Relaxed structures from a DFT study of the reaction N2H4* → NH2NH* + H* on Rh(111) precovered with 3.0 CH2CHCH2 per nm²

They can include metastable forms and reference structures, such as a clean host or a free molecule. Learned potentials proposed many of the starting structures, and made any amorphous part.

A slab (C9H15Rh64), relaxed in rev-vdW-DF2 with the first 32 atoms held:
88
Lattice="10.7803 0 0 -5.3901 9.336 0 0 0 22.5" pbc="T T F"
Rh 0 1.556 6
Rh 2.695 1.556 6
Rh 5.39 1.556 6
Rh 8.085 1.556 6
Rh -1.347 3.89 6
Rh 1.347 3.89 6
Rh 4.043 3.89 6
Rh 6.738 3.89 6
Rh -2.695 6.224 6
Rh 0 6.224 6
Rh 2.695 6.224 6
Rh 5.39 6.224 6
Rh -4.043 8.558 6
Rh -1.348 8.558 6
Rh 1.348 8.558 6
Rh 4.043 8.558 6
Rh 1.347 0.778 8.2
Rh 4.043 0.778 8.2
Rh 6.738 0.778 8.2
Rh 9.433 0.778 8.2
Rh 0 3.112 8.2
Rh 2.695 3.112 8.2
Rh 5.39 3.112 8.2
Rh 8.085 3.112 8.2
Rh -1.347 5.446 8.2
Rh 1.347 5.446 8.2
Rh 4.043 5.446 8.2
Rh 6.738 5.446 8.2
Rh -2.695 7.78 8.2
Rh 0 7.78 8.2
Rh 2.695 7.78 8.2
Rh 5.39 7.78 8.2
Rh -1.357 7.008 10.345
Rh 2.682 0.011 10.386
Rh 5.396 0.011 10.382
Rh 1.354 2.324 10.366
Rh 4.032 2.339 10.399
Rh 6.725 2.344 10.36
Rh 9.435 2.324 10.356
Rh 0.005 4.668 10.358
Rh 2.711 4.666 10.393
Rh 5.381 4.672 10.386
Rh 8.062 4.671 10.373
Rh -4.054 7.022 10.376
Rh 1.35 7.013 10.369
Rh 4.039 7.01 10.359
Rh 2.687 9.333 10.386
Rh 5.383 9.328 10.398
Rh -0.039 1.581 12.51
Rh 5.382 1.554 12.504
Rh 8.078 1.594 12.506
Rh -1.352 3.897 12.521
Rh 1.319 3.895 12.523
Rh -2.689 6.218 12.506
Rh -0.028 6.211 12.507
Rh 2.668 6.219 12.503
Rh 5.381 6.258 12.498
Rh -1.338 8.538 12.498
Rh 2.679 1.55 12.62
Rh 6.741 3.909 12.626
Rh 4.005 8.57 12.632
Rh 4.035 3.92 12.735
Rh -4.035 8.548 12.723
Rh 1.312 8.562 12.719
C 1.435 0.155 14.734
C 2.506 1.145 14.687
C 5.006 3.518 14.742
C 6.399 3.945 14.704
C 2.161 8.055 14.71
C 3.524 8.576 14.693
C 3.899 4.411 14.812
C -3.735 8.088 14.799
C 0.997 8.868 14.812
H 2.04 6.977 14.891
H 8.995 0.28 15.045
H 0.433 0.533 14.967
H 3.48 0.762 15.026
H 4.821 2.462 14.968
H 6.579 4.973 15.048
H 4.111 5.468 15.009
H -2.72 7.725 14.998
H 6.511 0.586 15.085
H 7.115 3.233 15.135
H 2.244 2.102 15.156
H 2.948 4.062 15.221
H 6.256 7.437 15.181
H 4.261 7.916 15.17
H 0.065 8.41 15.156
